Relaxed structures: Cr(110) on ZnTiO3(0001) (ilmenite structure)

The metal film is strained to fit the substrate, and the learned potential PET-MAD placed it. DFT then relaxed the substrate's upper half and the film's two nearest planes, with the rest of the film rigid.

The substrate's slab alone (60 O, 20 Ti and 20 Zn atoms), relaxed in r2SCAN+rVV10:
100
Lattice="5.0596 0 0 -2.5298 21.9089 0 0 0 26.1941" pbc="T T F"
Zn 0.001 0.003 5.5
Zn 2.53 4.385 5.5
Zn 0.001 8.767 5.5
Zn 2.53 13.149 5.5
Zn 0.001 17.53 5.5
O 0.886 1.63 5.747
O 3.498 2.807 5.749
O 0.681 4.337 5.747
O 3.416 6.012 5.747
O 0.969 7.189 5.749
O 3.211 8.719 5.747
O 0.886 10.393 5.747
O 3.498 11.571 5.749
O 0.681 13.1 5.747
O -1.644 14.775 5.747
O 0.969 15.952 5.749
O -1.849 17.482 5.747
O 0.886 19.157 5.747
O -1.561 20.334 5.749
O 0.681 21.864 5.747
Ti 2.531 1.464 6.578
Ti 0.001 5.846 6.578
Ti 2.531 10.228 6.578
Ti 0.001 14.61 6.578
Ti 2.531 18.991 6.578
Ti 0 2.924 7.065
Ti 2.53 7.306 7.065
Ti 0 11.687 7.065
Ti 2.529 16.069 7.065
Ti 0 20.451 7.065
O 1.817 0.059 7.935
O 4.108 1.545 7.933
O 1.673 2.784 7.934
O 4.347 4.441 7.935
O 1.578 5.926 7.933
O 4.203 7.166 7.934
O 1.817 8.822 7.935
O -0.952 10.308 7.933
O 1.673 11.547 7.934
O -0.713 13.204 7.935
O 1.578 14.69 7.933
O -0.857 15.929 7.934
O 1.817 17.586 7.935
O -0.951 19.072 7.933
O 1.673 20.311 7.934
Zn 0 0 8.788
Zn 2.53 4.382 8.788
Zn 0 8.764 8.788
Zn 2.53 13.145 8.788
Zn 0 17.527 8.788
Zn 2.529 1.461 9.489
Zn -0.001 5.842 9.489
Zn 2.529 10.224 9.489
Zn -0.001 14.606 9.489
Zn 2.529 18.988 9.489
O 0.716 1.402 10.367
O 3.385 3.06 10.366
O 0.956 4.301 10.366
O 3.246 5.784 10.367
O 0.855 7.441 10.366
O 3.485 8.683 10.366
O 0.716 10.166 10.367
O 3.385 11.823 10.366
O 0.955 13.065 10.366
O 3.246 14.547 10.367
O 0.855 16.205 10.366
O -1.574 17.447 10.366
O 0.716 18.929 10.367
O -1.675 20.587 10.366
O 0.955 21.828 10.366
Ti -0.001 2.921 11.237
Ti 2.529 7.303 11.237
Ti -0.001 11.684 11.237
Ti 2.529 16.066 11.237
Ti -0.001 20.448 11.237
Ti 5.058 0 11.718
Ti 2.528 4.381 11.718
Ti -0.002 8.763 11.718
Ti 2.528 13.145 11.718
Ti -0.002 17.527 11.718
O 4.377 1.508 12.544
O 1.562 3.037 12.544
O 4.175 4.216 12.544
O 1.847 5.89 12.544
O 4.092 7.419 12.544
O 1.645 8.598 12.544
O -0.683 10.272 12.544
O 1.562 11.801 12.544
O -0.885 12.979 12.544
O 1.847 14.653 12.544
O -0.968 16.183 12.544
O 1.645 17.361 12.544
O -0.683 19.035 12.544
O 1.562 20.564 12.544
O -0.885 21.743 12.544
Zn 2.528 1.46 12.782
Zn -0.002 5.842 12.782
Zn 2.528 10.223 12.782
Zn -0.002 14.605 12.782
Zn 2.528 18.987 12.782

The strained film alone (72 Cr atoms), relaxed in r2SCAN+rVV10:
72
Lattice="5.0596 0 0 -2.5298 21.9089 0 0 0 26.1941" pbc="T T F"
Cr 0.381 1.377 15.04
Cr 2.911 1.376 15.04
Cr 0.943 3.811 15.04
Cr 3.473 3.811 15.04
Cr 1.505 6.245 15.04
Cr 4.035 6.245 15.04
Cr -0.462 8.679 15.04
Cr 2.068 8.679 15.04
Cr 0.1 11.114 15.04
Cr 2.63 11.114 15.04
Cr 0.662 13.548 15.04
Cr 3.192 13.548 15.04
Cr -1.305 15.982 15.04
Cr 1.224 15.982 15.04
Cr -0.743 18.417 15.04
Cr 1.787 18.417 15.04
Cr -0.181 20.851 15.04
Cr 2.349 20.851 15.04
Cr 1.364 0.159 17.149
Cr 3.894 0.159 17.149
Cr 1.927 2.594 17.149
Cr 4.456 2.594 17.149
Cr -0.041 5.028 17.149
Cr 2.489 5.028 17.149
Cr 0.521 7.462 17.149
Cr 3.051 7.462 17.149
Cr 1.083 9.897 17.149
Cr 3.613 9.897 17.149
Cr -0.884 12.331 17.149
Cr 1.646 12.331 17.149
Cr -0.322 14.765 17.149
Cr 2.208 14.765 17.149
Cr 0.24 17.2 17.149
Cr 2.77 17.2 17.149
Cr -1.728 19.634 17.149
Cr 0.802 19.634 17.149
Cr 0.381 1.377 19.264
Cr 2.91 1.377 19.264
Cr 0.943 3.811 19.264
Cr 3.473 3.811 19.264
Cr 1.505 6.245 19.264
Cr 4.035 6.245 19.264
Cr -0.463 8.68 19.264
Cr 2.067 8.679 19.264
Cr 0.099 11.114 19.264
Cr 2.629 11.114 19.264
Cr 0.662 13.548 19.264
Cr 3.192 13.548 19.264
Cr -1.306 15.983 19.264
Cr 1.224 15.982 19.264
Cr -0.744 18.417 19.264
Cr 1.786 18.417 19.264
Cr -0.182 20.851 19.264
Cr 2.348 20.851 19.264
Cr 1.364 0.159 21.347
Cr 3.894 0.159 21.347
Cr 1.927 2.594 21.347
Cr 4.456 2.594 21.347
Cr -0.041 5.028 21.347
Cr 2.489 5.028 21.347
Cr 0.521 7.462 21.347
Cr 3.051 7.462 21.347
Cr 1.083 9.897 21.347
Cr 3.613 9.897 21.347
Cr -0.884 12.331 21.347
Cr 1.646 12.331 21.347
Cr -0.322 14.765 21.347
Cr 2.208 14.765 21.347
Cr 0.24 17.2 21.347
Cr 2.77 17.2 21.347
Cr -1.728 19.634 21.347
Cr 0.802 19.634 21.347
